Relaxed structures from a DFT study of gaseous NiCl2(thf); name: dichloro(tetrahydrofuran)nickel

They can include metastable forms and fragments. An ion may have rearranged or come apart. Learned potentials proposed many of the starting structures.

The neutral form of NiCl2(thf) (4 C, 2 Cl, 8 H, 1 Ni and 1 O atoms, triplet), relaxed in ωB97X-D3(BJ):
16
pbc="F F F"
Ni -0.914 -2.507 0.717
Cl -2.177 -2.989 -0.935
Cl 0.103 -2.837 2.565
C -0.149 1.441 -0.788
C 1.131 1.188 0.014
C 0.709 0.08 0.969
O -0.293 -0.67 0.231
C -0.703 0.035 -0.972
H -0.853 2.057 -0.206
H 0.03 1.942 -1.75
H 1.492 2.078 0.55
H 1.937 0.838 -0.65
H 0.236 0.466 1.885
H 1.512 -0.613 1.253
H -0.264 -0.484 -1.839
H -1.796 -0.025 -1.043

The cation of NiCl2(thf) (4 C, 2 Cl, 8 H, 1 Ni and 1 O atoms, charge +1, doublet), relaxed in ωB97X-D3(BJ):
16
pbc="F F F"
Ni 0.408 2.24 2.568
Cl 0.594 1.61 0.52
Cl 0.221 2.914 4.689
C 0.579 -1.118 -1.615
C -0.527 -0.059 -1.739
C -1.047 -0.005 -0.347
O -0.819 -1.071 0.314
C 0.12 -1.957 -0.423
H 1.541 -0.633 -1.403
H 0.687 -1.725 -2.524
H -1.378 -0.407 -2.357
H -0.212 0.917 -2.126
H 1.229 3.714 4.799
H -1.83 0.653 0.038
H 0.905 -2.228 0.293
H -0.471 -2.845 -0.686

The anion of NiCl2(thf) (4 C, 2 Cl, 8 H, 1 Ni and 1 O atoms, charge -1, doublet), relaxed in ωB97X-D3(BJ):
16
pbc="F F F"
Ni -2.167 -0.918 0.35
Cl -3.087 -0.491 -1.635
Cl -2.048 -1.138 2.564
C 0.362 1.124 -0.677
C 0.739 0.832 0.796
C 0.819 -0.7 0.849
O -0.026 -1.142 -0.218
C 0.281 -0.271 -1.31
H -0.625 1.607 -0.74
H 1.096 1.766 -1.191
H -0.05 1.178 1.48
H 1.691 1.3 1.097
H 0.431 -1.133 1.779
H 1.849 -1.059 0.654
H 1.254 -0.577 -1.744
H -0.52 -0.377 -2.053

The neutral form of NiCl(thf) (4 C, 1 Cl, 8 H, 1 Ni and 1 O atoms, doublet), relaxed in ωB97X-D3(BJ):
15
pbc="F F F"
Ni -2.346 0.916 -1.229
Cl -4.143 1.629 -2.029
C 0.722 -1.019 0.902
C 1.514 0.148 0.304
C 0.411 1.121 -0.093
O -0.717 0.275 -0.44
C -0.489 -1.096 -0.018
H 1.287 -1.962 0.922
H 0.408 -0.785 1.931
H 2.226 0.597 1.011
H 2.075 -0.181 -0.585
H 0.105 1.77 0.743
H 0.647 1.744 -0.966
H -1.406 -1.457 0.467
H -0.294 -1.699 -0.919

The cation of NiCl(thf) (4 C, 1 Cl, 8 H, 1 Ni and 1 O atoms, charge +1, triplet), relaxed in ωB97X-D3(BJ):
15
pbc="F F F"
Ni -2.601 -0.79 -0.511
Cl -4.514 -1.366 -0.907
C 1.28 0.713 -0.445
C 1.215 0.052 0.936
C -0.277 -0.062 1.192
O -0.852 -0.262 -0.164
C 0.166 0.021 -1.208
H 1.087 1.795 -0.375
H 2.251 0.57 -0.94
H 1.709 0.648 1.716
H 1.682 -0.945 0.919
H -0.576 -0.924 1.803
H -0.718 0.864 1.588
H 0.469 -0.95 -1.626
H -0.32 0.637 -1.977

The anion of NiCl(thf) (4 C, 1 Cl, 8 H, 1 Ni and 1 O atoms, charge -1, triplet), relaxed in ωB97X-D3(BJ):
15
pbc="F F F"
Ni 3.233 -0.12 1.965
Cl 1.267 0.722 2.678
C -0.03 -1.098 -0.228
C 0.583 0.13 -0.936
C -0.448 1.237 -0.682
O -1.695 0.562 -0.507
C -1.377 -0.574 0.298
H 0.608 -1.444 0.598
H -0.175 -1.933 -0.933
H 1.567 0.392 -0.518
H 0.7 -0.053 -2.017
H -0.189 1.791 0.238
H -0.564 1.946 -1.517
H -1.274 -0.265 1.354
H -2.207 -1.292 0.206
